Relaxed point defects in AgAlZn6Te2S6 (Cm)

Each is one defect in a periodic cell, named by the atoms that it adds and removes. Nearby atoms may have rearranged, and its site needn't be the most stable one. Unless it was free, the lattice is the bulk crystal's, which may come from another functional.

One S vacancy (Ag3Al3S17Te6Zn18, charge +2), loosely relaxed in r2SCAN:
47
Lattice="-6.4599 -3.9768 -6.841 6.5288 -3.9768 -6.9059 -0.0345 -7.9537 6.8735" pbc="T T T"
S -0.839 -7.955 -11.129
S 2.472 -5.972 -10.262
Zn 0.099 -9.83 -10.185
Zn 0.141 -6.085 -10.228
Zn -2.943 -6.171 -8.485
S -0.795 -10.051 -8.053
Zn 3.339 -6.18 -8.07
S -0.742 -5.896 -8.065
Al -0.065 -11.955 -7.127
S 2.487 -7.971 -6.935
Te -3.937 -7.916 -6.915
Ag -0.035 -8.012 -6.694
Ag 5.936 -3.98 -6.713
Zn -3.368 -11.926 -4.765
Zn 3.078 -7.958 -4.705
Te 5.699 -7.941 -4.658
Te -0.837 -3.976 -4.658
Te -0.778 -11.941 -4.618
Zn -3.148 -7.931 -4.371
Zn 3.259 -4.028 -4.378
Zn 3.369 -11.92 -4.308
S -0.841 -7.945 -4.323
Zn -3.275 -3.998 -4.018
S -4.063 -10.003 -3.549
S 2.485 -9.891 -3.479
S 2.433 -6.038 -3.458
Zn 0.165 -9.806 -3.42
Zn 0.103 -6.096 -3.343
S -4.076 -5.984 -3.336
Zn -2.939 -9.703 -1.636
S 5.707 -9.874 -1.254
Zn 3.335 -9.7 -1.311
Zn 3.321 -6.204 -1.295
S -0.738 -10.003 -1.245
S -0.822 -5.85 -1.211
S -0.815 -2.067 -1.215
Zn -3.169 -5.786 -1.148
Al -0.131 -11.921 -0.275
Al -0.107 -3.963 -0.249
Te 2.491 -11.904 -0.072
S 2.452 -7.956 -0.121
Te -3.963 -8.047 0.02
Ag -0.066 -7.907 0.149
S -0.855 -7.956 2.524
S 2.384 -9.858 3.306
Zn 0.038 -9.806 3.515
Zn 0.048 -6.09 3.499

One S vacancy (Ag3Al3S17Te6Zn18, charge -2), loosely relaxed in r2SCAN:
47
Lattice="-6.4599 -3.9768 -6.841 6.5288 -3.9768 -6.9059 -0.0345 -7.9537 6.8735" pbc="T T T"
S -0.836 -7.952 -11.131
Zn 0.172 -9.788 -10.182
S 2.506 -5.989 -10.206
Zn 0.175 -6.113 -10.148
Zn -3.167 -5.208 -8.251
Zn 3.412 -6.178 -8.083
S -0.766 -10.106 -8.04
S -0.747 -5.884 -8.035
Al 0.004 -12.014 -7.106
Te -3.862 -7.729 -6.971
S 2.529 -7.99 -6.923
Te 2.587 -3.97 -6.873
Ag -0.03 -7.967 -6.709
Ag -5.807 -3.922 -6.665
Zn -3.936 -3.903 -5.036
Zn -3.467 -11.96 -4.72
Zn 3.077 -7.957 -4.681
Te 5.71 -7.924 -4.661
Te -1.048 -3.987 -4.698
Te -0.804 -11.963 -4.62
Zn 3.261 -11.988 -4.359
S -0.869 -7.959 -4.312
Zn -3.246 -7.921 -4.323
Zn 3.323 -3.97 -4.275
S -4.068 -10.002 -3.535
S 2.452 -9.895 -3.466
S 2.399 -6.02 -3.459
Zn 0.018 -6.03 -3.393
Zn 0.087 -9.816 -3.329
S -4.037 -5.943 -3.321
Zn -3.246 -10.787 -1.308
Zn 3.356 -9.744 -1.287
Zn 3.308 -6.082 -1.266
S -0.793 -10.042 -1.202
S 5.731 -9.946 -1.206
Zn -3.175 -5.854 -1.17
S -0.777 -5.804 -1.184
S -0.747 -1.978 -1.169
Al -0.023 -3.896 -0.255
Al -0.075 -11.93 -0.234
Te -3.898 -8.198 -0.06
S 2.49 -7.928 -0.145
Ag -0.069 -7.97 0.129
S -0.912 -7.928 2.521
S 2.313 -9.907 3.316
Zn -0.04 -9.866 3.447
Zn 0.074 -6.088 3.508

One S vacancy (Ag3Al3S17Te6Zn18, charge +1, atomic moments summing to 0.5 μB), loosely relaxed in r2SCAN:
47
Lattice="-6.4599 -3.9768 -6.841 6.5288 -3.9768 -6.9059 -0.0345 -7.9537 6.8735" pbc="T T T"
S -0.8 -7.958 -11.143
S 2.462 -5.977 -10.252
Zn 0.105 -9.838 -10.176
Zn 0.118 -6.072 -10.208
Zn -3.092 -5.443 -8.277
Zn 3.347 -6.191 -8.064
S -0.782 -5.865 -8.065
S -0.765 -10.055 -8.036
Al -0.014 -11.974 -7.134
Te -3.875 -7.744 -6.961
S 2.505 -8.012 -6.945
Ag -0.033 -7.96 -6.71
Ag 6.005 -3.975 -6.733
Zn -3.418 -11.94 -4.798
Te -0.787 -11.948 -4.654
Zn 3.084 -7.963 -4.707
Te 5.712 -7.938 -4.673
Te -0.821 -3.973 -4.67
Zn 3.323 -11.926 -4.393
Zn -3.151 -7.959 -4.379
S -0.828 -7.949 -4.322
Zn 3.302 -3.98 -4.31
Zn -3.279 -4 -4.036
S -4.05 -10.021 -3.554
S 2.454 -9.901 -3.5
S 2.446 -6.023 -3.466
Zn 0.114 -9.828 -3.389
Zn 0.103 -6.092 -3.337
S -4.07 -5.987 -3.328
Zn -3.116 -10.451 -1.458
S 5.699 -9.87 -1.281
Zn 3.332 -9.683 -1.341
Zn 3.333 -6.105 -1.288
S -0.812 -10.048 -1.239
S -0.794 -5.838 -1.193
S -0.812 -2.07 -1.228
Zn -3.16 -5.875 -1.136
Al -0.07 -11.923 -0.292
S 2.454 -7.911 -0.171
Al -0.039 -3.945 -0.248
Te -3.926 -8.212 -0.057
Te 2.546 -11.894 -0.034
Ag -0.08 -7.968 0.119
S -0.886 -7.947 2.502
S 2.391 -9.839 3.342
Zn 0.05 -9.783 3.488
Zn 0.07 -6.099 3.468

One S vacancy (Ag3Al3S17Te6Zn18, charge -1, atomic moments summing to 0.6 μB), relaxed in r2SCAN:
47
Lattice="-6.4599 -3.9768 -6.841 6.5288 -3.9768 -6.9059 -0.0345 -7.9537 6.8735" pbc="T T T"
S -0.773 -7.949 -11.259
Zn 0.105 -9.787 -10.206
Zn 0.094 -6.118 -10.164
S 2.453 -6.008 -10.215
Zn -3.273 -5.284 -8.174
S -0.786 -10.078 -8.053
Zn 3.413 -6.181 -8.081
S -0.878 -5.837 -8.053
Al -0.034 -11.998 -7.132
S 2.493 -7.975 -6.93
Te -3.888 -7.785 -6.95
Ag -5.174 -3.975 -6.838
Ag -0.075 -7.924 -6.737
Zn -3.454 -11.95 -4.737
Zn 3.053 -7.954 -4.68
Te 5.682 -7.942 -4.658
Zn -3.728 -3.982 -4.703
Te -0.984 -3.969 -4.666
Te -0.8 -11.946 -4.635
Zn 3.256 -11.983 -4.361
Zn -3.219 -7.935 -4.333
S -0.862 -7.944 -4.316
Zn 3.361 -3.954 -4.322
S -4.08 -10.01 -3.524
S 2.437 -9.9 -3.46
S 2.412 -5.997 -3.459
Zn 0.039 -6.036 -3.372
Zn 0.073 -9.813 -3.339
S -4.074 -5.949 -3.33
Zn -3.296 -10.636 -1.32
Zn 3.383 -9.736 -1.295
Zn 3.298 -6.125 -1.267
S -0.904 -10.082 -1.22
S 5.745 -9.957 -1.193
Zn -3.177 -5.82 -1.171
S -0.797 -5.821 -1.183
S -0.752 -1.978 -1.148
Al -0.102 -11.931 -0.237
Al -0.055 -3.912 -0.249
Te -3.943 -8.148 -0.059
S 2.45 -7.954 -0.145
Te 2.525 -11.917 -0.027
Ag -0.111 -8.01 0.117
S -0.923 -7.948 2.52
S 2.349 -9.881 3.349
Zn -0.013 -9.835 3.496
Zn 0.041 -6.099 3.516

One Te vacancy (Ag3Al3S18Te5Zn18, charge +2), loosely relaxed in r2SCAN:
47
Lattice="-6.4599 -3.9768 -6.841 6.5288 -3.9768 -6.9059 -0.0345 -7.9537 6.8735" pbc="T T T"
S -0.789 -7.953 -11.121
S 2.519 -6.005 -10.339
Zn 0.182 -9.838 -10.185
Zn 0.177 -6.057 -10.184
Zn 3.541 -6.537 -8.368
Zn -3.144 -5.894 -8.255
S -0.784 -10.057 -8.068
S -0.777 -5.917 -8.08
Al -0.024 -11.925 -7.1
S 2.452 -7.903 -6.969
Te -3.904 -7.978 -6.902
Ag -0.099 -7.986 -6.7
Ag 5.922 -3.968 -6.707
Zn 3.109 -7.969 -4.755
Zn -3.357 -11.93 -4.726
Te -0.765 -11.95 -4.611
Te 5.708 -7.93 -4.646
Zn -3.286 -3.994 -4.569
Te -0.64 -3.995 -4.594
Zn 3.374 -11.929 -4.353
S -0.824 -7.959 -4.315
Zn -3.144 -7.922 -4.311
Zn 3.435 -4.025 -3.859
S -4.042 -9.995 -3.529
S 2.462 -9.897 -3.486
S 2.46 -6.067 -3.45
Zn 0.107 -9.824 -3.361
S -4.021 -5.893 -3.422
Zn 0.11 -6.139 -3.308
Zn 3.49 -9.375 -1.529
Zn -3.153 -9.971 -1.418
S -0.802 -9.984 -1.225
S 5.716 -9.858 -1.247
Zn 3.325 -6.224 -1.249
S -0.828 -5.842 -1.196
Zn -3.185 -5.732 -1.233
S -0.772 -2.061 -1.203
Al -1.269 -11.919 -0.24
Al -0.058 -3.984 -0.227
S -3.619 -11.912 -0.1
S 2.425 -8.018 -0.097
Te -3.949 -7.939 -0.018
Ag -0.128 -7.919 0.151
S -0.85 -7.939 2.541
S 2.416 -9.902 3.317
Zn 0.079 -9.782 3.487
Zn 0.098 -6.087 3.483

One Te vacancy (Ag3Al3S18Te5Zn18, charge -2), relaxed in r2SCAN:
47
Lattice="-6.4599 -3.9768 -6.841 6.5288 -3.9768 -6.9059 -0.0345 -7.9537 6.8735" pbc="T T T"
S -0.822 -7.969 -11.339
Zn 0.095 -9.807 -10.31
Zn 0.116 -6.15 -10.336
S 2.465 -6.063 -10.252
S -0.898 -6.001 -8.2
Zn -3.202 -5.758 -8.191
S -0.767 -10.065 -8.128
Zn 2.251 -5.735 -7.808
Al 0.285 -4.286 -7.265
Al 0.002 -11.944 -7.162
Te -3.937 -7.974 -6.909
S 2.5 -7.893 -6.832
Ag -0.056 -7.988 -6.722
Zn 3.513 -3.188 -5.404
Te -0.78 -11.907 -4.668
Zn -3.447 -11.813 -4.664
Te 5.696 -7.997 -4.696
Te -0.629 -4.046 -4.747
Zn -3.283 -3.964 -4.644
Zn 3.032 -8.074 -4.529
S -0.835 -8.008 -4.286
Zn -3.174 -7.919 -4.309
Zn 3.301 -11.962 -4.194
S 2.445 -6.101 -3.505
S -4.013 -9.935 -3.355
S -4.036 -5.869 -3.407
Zn 0.166 -9.853 -3.285
Zn 0.157 -6.14 -3.332
S 2.503 -9.997 -3.168
Zn 3.306 -6.225 -1.386
S -0.89 -2.098 -1.273
Zn -3.042 -10.181 -1.194
S 5.719 -9.848 -1.236
S -0.824 -5.865 -1.205
Zn -3.179 -5.628 -1.215
S -0.669 -10.227 -1.148
Zn 3.284 -10.017 -0.694
Al -0.114 -3.921 -0.31
S 2.447 -7.891 -0.055
S -3.954 -11.928 -0.021
Te -3.896 -7.925 0.035
Ag -0.01 -0.102 0.038
Ag -0.096 -8.001 0.128
S -0.88 -7.968 2.542
S 2.406 -9.778 3.337
Zn 0.071 -9.843 3.529
Zn 0.073 -6.104 3.536

One Te vacancy (Ag3Al3S18Te5Zn18, charge -1, atomic moments summing to 0.5 μB), relaxed in r2SCAN:
47
Lattice="-6.4599 -3.9768 -6.841 6.5288 -3.9768 -6.9059 -0.0345 -7.9537 6.8735" pbc="T T T"
S -0.841 -7.932 -11.381
Zn 0.053 -9.787 -10.305
Zn 0.137 -6.134 -10.339
S 2.484 -6.044 -10.278
S -0.766 -5.978 -8.171
Zn -3.095 -5.774 -8.173
S -0.81 -10.072 -8.128
Zn 2.531 -5.741 -7.861
Al -0.034 -11.947 -7.154
Al 0.372 -4.225 -7.233
Te -3.954 -7.965 -6.92
S 2.467 -7.879 -6.853
Ag -0.09 -8.043 -6.68
Zn 3.443 -3.275 -5.216
Te -0.776 -11.897 -4.654
Te 5.685 -7.995 -4.667
Zn -3.259 -3.976 -4.659
Te -0.607 -4.034 -4.74
Zn -3.423 -11.826 -4.623
Zn 3.033 -8.021 -4.566
Zn 3.293 -11.953 -4.271
S -0.877 -7.995 -4.271
Zn -3.221 -7.915 -4.301
S 2.427 -6.09 -3.481
S -4.072 -5.845 -3.423
S -4.03 -9.95 -3.345
Zn 0.149 -9.826 -3.288
Zn 0.133 -6.135 -3.323
S 2.495 -9.984 -3.232
Zn 3.262 -6.255 -1.352
S -0.969 -2.093 -1.254
Zn -3.02 -10.188 -1.202
S 5.678 -9.892 -1.193
S -0.853 -5.854 -1.203
Zn -3.211 -5.633 -1.234
S -0.64 -10.211 -1.144
Zn 3.297 -9.925 -0.918
Al -0.149 -3.917 -0.293
S -3.919 -11.948 -0.039
S 2.439 -7.969 -0.015
Te -3.923 -7.943 -0.007
Ag 0.064 -0.168 0.026
Ag -0.123 -7.978 0.121
S -0.887 -7.969 2.541
S 2.411 -9.809 3.353
Zn 0.036 -9.843 3.549
Zn 0.058 -6.126 3.558

One Ag vacancy (Ag2Al3S18Te6Zn18, charge -1), relaxed in r2SCAN:
47
Lattice="-6.4599 -3.9768 -6.841 6.5288 -3.9768 -6.9059 -0.0345 -7.9537 6.8735" pbc="T T T"
S -0.789 -7.948 -11.279
Zn 0.106 -9.764 -10.26
S 2.475 -6.044 -10.327
Zn 0.114 -6.143 -10.233
Zn 3.425 -6.207 -8.167
S -0.772 -10.043 -8.083
S -0.787 -5.847 -8.077
Zn -3.156 -5.673 -8.112
Al -0.052 -11.956 -7.145
S 2.492 -7.95 -6.961
Te -3.909 -7.949 -6.92
Ag -0.06 -7.949 -6.724
Zn -3.469 -3.965 -4.769
Zn -3.42 -11.941 -4.677
Zn 3.081 -7.966 -4.714
Te 5.705 -7.966 -4.663
Te -0.79 -11.933 -4.635
Te -0.811 -3.965 -4.634
Zn 3.297 -11.948 -4.33
Zn -3.203 -7.949 -4.312
S -0.853 -7.947 -4.321
Zn 3.377 -3.976 -4.317
S 2.451 -6.033 -3.464
S -4.05 -10.005 -3.438
S 2.454 -9.879 -3.445
Zn 0.099 -9.815 -3.357
Zn 0.102 -6.081 -3.351
S -4.052 -5.884 -3.441
Zn 3.402 -9.718 -1.274
Zn 3.331 -6.203 -1.28
Zn -3.183 -5.742 -1.257
Zn -3.195 -10.222 -1.241
S -0.823 -10.04 -1.209
S 5.723 -9.892 -1.181
S -0.814 -5.864 -1.199
S -0.785 -2.047 -1.157
Al -0.087 -3.951 -0.266
Al -0.055 -11.924 -0.249
S -4.172 -11.923 -0.089
Te 2.562 -11.934 -0.058
S 2.462 -7.968 -0.085
Te -3.945 -7.965 -0.033
Ag -0.089 -7.963 0.169
S -0.887 -7.951 2.562
S 2.41 -9.883 3.412
Zn 0.056 -9.804 3.579
Zn 0.05 -6.096 3.583

One Zn vacancy (Ag3Al3S18Te6Zn17, charge -2), relaxed in r2SCAN:
47
Lattice="-6.4599 -3.9768 -6.841 6.5288 -3.9768 -6.9059 -0.0345 -7.9537 6.8735" pbc="T T T"
Ag -0.022 -7.958 -13.518
S -0.805 -7.936 -11.174
Zn 0.155 -9.729 -10.256
S 2.518 -6.031 -10.32
Zn 0.168 -6.162 -10.23
Zn -3.154 -5.699 -8.203
S -0.793 -10.059 -8.097
Zn 3.318 -6.116 -8.106
S -0.777 -5.833 -8.08
Al -0.079 -11.938 -7.124
Te -3.913 -7.966 -6.952
S 2.485 -7.962 -6.96
Ag -0.072 -7.954 -6.751
Te 2.608 -3.984 -6.792
Zn 3.034 -7.954 -4.686
Te 5.698 -7.934 -4.664
Zn -3.37 -3.967 -4.673
Te -0.802 -11.95 -4.625
Zn -3.46 -11.929 -4.636
Te -0.762 -3.97 -4.615
Zn -3.201 -7.934 -4.353
Zn 3.292 -11.949 -4.322
S -0.869 -7.973 -4.343
S 2.445 -9.914 -3.464
S 2.408 -6.117 -3.487
S -4.048 -9.948 -3.426
Zn 0.099 -9.827 -3.371
S -4.016 -5.902 -3.432
Zn 0.142 -6.144 -3.347
Zn 3.284 -6.249 -1.39
Zn -3.181 -5.738 -1.25
Zn -3.165 -10.18 -1.249
S -0.808 -10.045 -1.208
S 5.665 -9.852 -1.243
Zn 3.256 -9.805 -1.242
S -0.825 -5.863 -1.204
S -0.83 -2.077 -1.191
Al -0.08 -3.967 -0.255
Al 0.003 -11.93 -0.245
S 2.476 -7.956 -0.065
S -4.023 -11.922 -0.034
Te -3.971 -7.962 -0.024
Ag -0.06 -7.958 0.157
S -0.906 -7.934 2.544
S 2.375 -9.781 3.416
Zn 0.06 -6.075 3.519
Zn 0.104 -9.76 3.558

One Zn vacancy (Ag3Al3S18Te6Zn17, charge -1, atomic moments summing to 0.7 μB), relaxed in r2SCAN:
47
Lattice="-6.4599 -3.9768 -6.841 6.5288 -3.9768 -6.9059 -0.0345 -7.9537 6.8735" pbc="T T T"
Ag 0.02 -7.959 -13.569
S -0.723 -7.948 -11.23
Zn 0.168 -9.765 -10.255
S 2.503 -6.026 -10.306
Zn 0.155 -6.142 -10.218
Zn -3.189 -5.715 -8.204
S -0.796 -10.051 -8.106
Zn 3.311 -6.12 -8.09
S -0.809 -5.848 -8.082
Al -0.074 -11.933 -7.13
S 2.487 -7.965 -6.951
Te -3.918 -7.965 -6.943
Te 2.589 -3.976 -6.788
Ag -0.065 -7.951 -6.747
Zn 3.036 -7.96 -4.676
Te 5.696 -7.942 -4.668
Zn -3.457 -11.923 -4.632
Te -0.802 -11.948 -4.625
Zn -3.36 -3.962 -4.639
Te -0.751 -3.974 -4.619
Zn 3.287 -11.945 -4.318
S -0.863 -7.971 -4.345
Zn -3.196 -7.938 -4.35
S 2.42 -6.098 -3.506
S -4.053 -9.951 -3.427
S 2.44 -9.917 -3.442
Zn 0.093 -9.823 -3.359
Zn 0.147 -6.145 -3.351
S -4.011 -5.904 -3.43
Zn 3.285 -6.225 -1.398
Zn -3.175 -10.169 -1.253
S -0.82 -10.041 -1.199
S 5.656 -9.854 -1.239
Zn 3.258 -9.778 -1.232
S -0.825 -5.872 -1.21
Zn -3.182 -5.742 -1.245
S -0.836 -2.079 -1.192
Al -0.021 -11.938 -0.259
Al -0.079 -3.979 -0.26
S 2.476 -7.938 -0.069
S -4.021 -11.92 -0.007
Te -3.974 -7.964 -0.016
Ag -0.053 -7.951 0.163
S -0.908 -7.94 2.543
S 2.375 -9.794 3.397
Zn 0.058 -6.08 3.515
Zn 0.101 -9.76 3.55

One Al vacancy (Ag3Al2S18Te6Zn18, charge -3), loosely relaxed in r2SCAN:
47
Lattice="-6.4599 -3.9768 -6.841 6.5288 -3.9768 -6.9059 -0.0345 -7.9537 6.8735" pbc="T T T"
S -0.827 -7.959 -11.168
Zn 0.071 -9.952 -10.289
S 2.477 -6.028 -10.33
Zn 0.14 -6.11 -10.208
Zn 3.499 -6.228 -8.161
S -0.764 -10.046 -8.079
S -0.766 -5.845 -8.068
Zn -3.16 -5.849 -8.037
Al -0.048 -11.931 -7.136
S 2.5 -7.958 -6.963
Te -4.027 -7.974 -6.904
Ag 6.386 -4.06 -6.771
Ag -0.015 -7.963 -6.736
Zn -3.453 -11.935 -4.652
Zn 3.241 -7.922 -4.719
Zn -3.402 -3.996 -4.671
Te -0.795 -11.936 -4.632
Te -0.767 -3.967 -4.6
Zn -3.178 -7.928 -4.465
Zn 3.316 -11.936 -4.351
S -0.822 -7.972 -4.353
Zn 3.28 -3.987 -4.302
S 2.463 -9.87 -3.464
S -4.056 -9.99 -3.436
Zn 0.114 -9.805 -3.355
S 2.446 -6.047 -3.445
S -4.061 -5.895 -3.431
Zn 0.062 -6.145 -3.217
Zn -3.198 -10.186 -1.266
Zn 3.319 -9.715 -1.272
Zn -3.03 -5.699 -1.301
S -0.825 -10.053 -1.213
S 5.679 -9.843 -1.229
Zn 3.317 -6.1 -1.221
S -0.793 -5.831 -1.181
S -0.797 -2.092 -1.17
Al -0.087 -11.921 -0.215
Te 2.533 -11.945 -0.051
S 2.467 -7.953 -0.07
S -4.033 -11.936 -0.04
Te -3.961 -7.943 -0.044
Ag -0.142 -7.865 0.082
Te -0.747 -3.982 2.044
S -0.884 -7.922 2.513
S 2.399 -9.868 3.442
Zn -0.016 -5.964 3.456
Zn -0.002 -9.733 3.658

One Al vacancy (Ag3Al2S18Te6Zn18, charge -2, atomic moments summing to 0.6 μB), relaxed in r2SCAN:
47
Lattice="-6.4599 -3.9768 -6.841 6.5288 -3.9768 -6.9059 -0.0345 -7.9537 6.8735" pbc="T T T"
S -0.823 -7.944 -11.193
Zn 0.119 -9.877 -10.281
S 2.471 -6.015 -10.325
Zn 0.131 -6.103 -10.197
Zn 3.496 -6.204 -8.167
S -0.819 -10.038 -8.108
S -0.837 -5.869 -8.063
Zn -3.241 -5.821 -8.038
Al -0.049 -11.909 -7.15
S 2.5 -7.949 -6.991
Te -4.095 -7.973 -6.794
Ag -0.015 -7.971 -6.754
Ag 6.361 -4.004 -6.806
Zn 3.221 -7.926 -4.789
Zn -3.425 -11.948 -4.654
Zn -3.407 -3.981 -4.665
Te -0.777 -11.932 -4.639
Te -0.779 -3.981 -4.592
Zn 3.316 -11.934 -4.362
Zn -3.151 -7.951 -4.368
S -0.81 -7.974 -4.358
Zn 3.283 -3.982 -4.317
S 2.501 -9.849 -3.483
S 2.473 -6.061 -3.464
S -4.031 -10.02 -3.415
Zn 0.14 -9.803 -3.359
S -4.037 -5.891 -3.418
Zn 0.067 -6.15 -3.224
S 5.681 -9.806 -1.286
Zn 3.314 -9.719 -1.275
Zn -3.007 -5.699 -1.293
Zn -3.173 -10.184 -1.242
S -0.808 -10.067 -1.217
Zn 3.252 -6.124 -1.216
S -0.763 -5.832 -1.169
S -0.798 -2.095 -1.124
Al -0.112 -11.946 -0.213
Te 2.512 -11.946 -0.059
S 2.452 -7.97 -0.062
Te -3.962 -7.933 -0.053
S -4.06 -11.918 -0.025
Ag -0.154 -7.889 0.087
Te -0.654 -3.961 2.014
S -0.876 -7.95 2.525
S 2.386 -9.882 3.443
Zn 0.051 -6.024 3.439
Zn -0.009 -9.778 3.676

One interstitial S atom (Ag3Al3S19Te6Zn18, charge -2), loosely relaxed in r2SCAN:
49
Lattice="-6.4599 -3.9768 -6.841 6.5288 -3.9768 -6.9059 -0.0345 -7.9537 6.8735" pbc="T T T"
S -0.926 -7.953 -11.242
Zn 0.222 -6.335 -10.003
Zn 0.291 -9.482 -9.926
S 1.311 -7.854 -8.484
Zn 3.199 -6.318 -8.314
Zn -3.351 -5.708 -8.124
S -1.045 -5.691 -8.076
S -0.997 -10.108 -7.958
Al -0.14 -11.946 -7.082
Te -4.164 -7.953 -6.978
Te 2.485 -4.079 -7.006
Ag 6.342 -4.085 -6.737
S 3.657 -7.989 -6.608
Ag -0.109 -7.881 -6.549
Zn -3.408 -3.891 -4.782
Zn -3.332 -11.953 -4.682
Te -0.79 -3.928 -4.663
Te -0.726 -12.043 -4.551
Zn 3.347 -11.81 -4.518
Zn -3.21 -7.965 -4.514
Zn 3.237 -3.982 -4.396
S -0.862 -7.96 -4.298
Zn 3.39 -7.933 -4.347
Te 5.998 -7.781 -4.296
S 2.526 -13.806 -3.72
S -3.894 -5.904 -3.668
S -3.982 -10.023 -3.487
S 2.425 -6.012 -3.457
S 2.466 -9.867 -3.431
Zn 0.098 -9.841 -3.402
Zn 0.106 -6.069 -3.389
Zn -3.233 -5.597 -1.433
Zn -3.175 -10.093 -1.299
S -0.794 -5.883 -1.297
S -0.873 -2.041 -1.312
S -0.825 -9.946 -1.227
S 5.667 -9.899 -1.182
Zn 3.317 -9.785 -1.245
Zn 3.163 -6.193 -1.229
Al -0.171 -11.865 -0.287
Te -4.026 -7.813 -0.186
S -4.136 -11.815 -0.114
Al -0.577 -3.954 -0.085
S 2.43 -8.031 -0.048
Ag -0.108 -7.871 0.12
S -0.849 -7.855 2.511
S 2.368 -9.872 3.352
Zn 0.039 -9.755 3.484
Zn 0.134 -6.077 3.591

One interstitial S atom (Ag3Al3S19Te6Zn18, charge -1, atomic moments summing to 0.7 μB), loosely relaxed in r2SCAN:
49
Lattice="-6.4599 -3.9768 -6.841 6.5288 -3.9768 -6.9059 -0.0345 -7.9537 6.8735" pbc="T T T"
S -0.844 -7.931 -11.189
Zn 0.266 -6.254 -10.018
Zn 0.311 -9.494 -9.907
S 1.393 -7.859 -8.305
Zn 3.268 -6.208 -8.316
Zn -3.327 -5.73 -8.129
S -0.997 -5.738 -8.076
S -0.983 -10.094 -7.995
Al -0.131 -11.938 -7.088
Te -4.159 -7.957 -6.981
Te 2.508 -4.054 -6.962
Ag 6.361 -4.038 -6.721
S 3.636 -7.977 -6.64
Ag -0.294 -7.879 -6.582
Zn -3.41 -3.904 -4.784
Zn -3.349 -11.956 -4.688
Te -0.796 -3.938 -4.653
Te -0.742 -12.025 -4.57
Zn 3.345 -11.81 -4.514
Zn -3.241 -7.995 -4.488
Zn 3.292 -7.929 -4.359
Te 5.906 -7.79 -4.391
Zn 3.298 -3.959 -4.365
S -0.9 -7.967 -4.274
S 2.524 -13.821 -3.694
S -3.941 -5.916 -3.645
S -4.016 -10.03 -3.486
S 2.415 -5.985 -3.471
S 2.448 -9.873 -3.431
Zn 0.082 -9.846 -3.397
Zn 0.095 -6.076 -3.403
Zn -3.183 -5.688 -1.438
Zn -3.182 -10.117 -1.303
Zn 3.158 -6.187 -1.251
S -0.783 -5.899 -1.298
S -0.843 -2.01 -1.313
S -0.832 -9.978 -1.228
S 5.663 -9.88 -1.201
Zn 3.312 -9.775 -1.241
Al -0.154 -11.881 -0.272
Te -4.019 -7.845 -0.165
Al -0.522 -3.948 -0.164
S -4.119 -11.843 -0.113
S 2.434 -8.012 -0.06
Ag -0.101 -7.908 0.115
S -0.86 -7.858 2.498
S 2.375 -9.875 3.361
Zn 0.046 -9.752 3.462
Zn 0.104 -6.067 3.563

One interstitial Te atom (Ag3Al3S18Te7Zn18, charge -2), relaxed in r2SCAN:
49
Lattice="-6.4599 -3.9768 -6.841 6.5288 -3.9768 -6.9059 -0.0345 -7.9537 6.8735" pbc="T T T"
Zn 0.243 -6.229 -10.504
S -1.227 -8.092 -10.336
Zn 0.148 -9.903 -10.022
Zn -2.73 -5.954 -8.427
Zn 3.398 -6.051 -8.103
S -0.42 -5.953 -8.144
S -0.591 -10.241 -7.845
Al 0.064 -12.336 -6.98
Te -3.826 -7.912 -7.002
S 2.563 -7.869 -6.97
Ag 0 -8.045 -6.744
Te 0.757 -14.946 -6.217
Ag 5.022 -4.492 -6.1
Zn -3.597 -3.825 -4.818
Zn -3.409 -11.875 -4.729
Zn 3.158 -7.922 -4.749
Te -0.824 -11.899 -4.543
Te -0.778 -3.916 -4.52
Zn 3.358 -11.883 -4.36
S -0.876 -7.873 -4.382
Zn -3.208 -7.846 -4.383
Zn 3.051 -4.008 -4.335
S 2.437 -9.829 -3.578
S -4.032 -9.91 -3.503
Zn 0.116 -9.732 -3.481
S -4.056 -5.81 -3.466
S 2.589 -13.836 -3.373
Zn 0.104 -6.072 -3.356
S 2.425 -6.107 -3.415
S 5.369 -9.52 -1.64
Zn -2.946 -9.965 -1.435
S -0.578 -9.857 -1.282
Zn 3.121 -9.671 -1.323
Zn 3.557 -6.201 -1.291
Zn -3.144 -5.644 -1.293
S -0.788 -5.821 -1.217
S -0.762 -2.066 -1.228
S -2.903 -11.958 -0.327
Al -0.593 -11.909 -0.271
Al 0.009 -3.93 -0.34
Te 2.355 -11.84 -0.06
Te -3.826 -7.879 -0.085
S 2.451 -7.844 -0.097
Ag -0.063 -7.832 0.17
Te -0.744 -3.904 2.139
S -0.836 -7.903 2.515
S 2.409 -9.811 3.355
Zn 0.095 -6.039 3.448
Zn 0.089 -9.73 3.527

One interstitial Te atom (Ag3Al3S18Te7Zn18, charge -1, atomic moments summing to 0.6 μB), loosely relaxed in r2SCAN:
49
Lattice="-6.4599 -3.9768 -6.841 6.5288 -3.9768 -6.9059 -0.0345 -7.9537 6.8735" pbc="T T T"
S -1.112 -7.998 -10.72
Zn 0.32 -6.133 -10.459
Zn 0.15 -9.829 -10.121
S 2.619 -5.848 -10.096
Zn -2.818 -5.952 -8.548
S -0.506 -5.977 -8.199
S -0.746 -10.097 -7.99
Zn 3.314 -6.08 -7.944
Al -0.036 -12.025 -7.096
Te -3.879 -7.819 -7.001
S 2.518 -7.934 -6.885
Ag -0.023 -7.993 -6.741
Ag 5.198 -4.364 -6.394
Zn -3.416 -11.878 -4.725
Zn 3.128 -7.894 -4.685
Te 5.751 -7.891 -4.685
Te -0.791 -11.909 -4.616
Te -0.857 -3.96 -4.627
S -0.861 -7.893 -4.385
Zn -3.191 -7.821 -4.411
Zn 3.073 -3.989 -4.42
Zn 3.356 -11.905 -4.323
Zn -3.445 -3.937 -4.277
S -4.066 -9.872 -3.614
S 2.498 -9.833 -3.533
Zn 0.179 -9.739 -3.478
Zn 0.066 -6.065 -3.352
S 2.401 -6.029 -3.436
S -4.043 -5.953 -3.237
Zn -2.894 -9.829 -1.632
S -0.566 -9.775 -1.303
S 5.558 -9.803 -1.305
Zn 3.224 -9.68 -1.308
Zn 3.375 -6.114 -1.277
S -0.854 -2.146 -1.27
S -0.786 -5.844 -1.188
Zn -3.141 -5.755 -1.093
S -2.962 -11.874 -0.692
Al -0.677 -11.877 -0.395
Al -0.037 -3.948 -0.278
Te 2.279 -11.833 -0.06
S 2.491 -7.864 -0.111
Te -3.92 -7.987 -0.009
Ag -0.016 -7.82 0.238
Te -5.243 -11.458 0.839
S -0.852 -7.878 2.555
S 2.331 -9.839 3.262
Zn 0.013 -9.778 3.481
Zn 0.062 -6.02 3.549
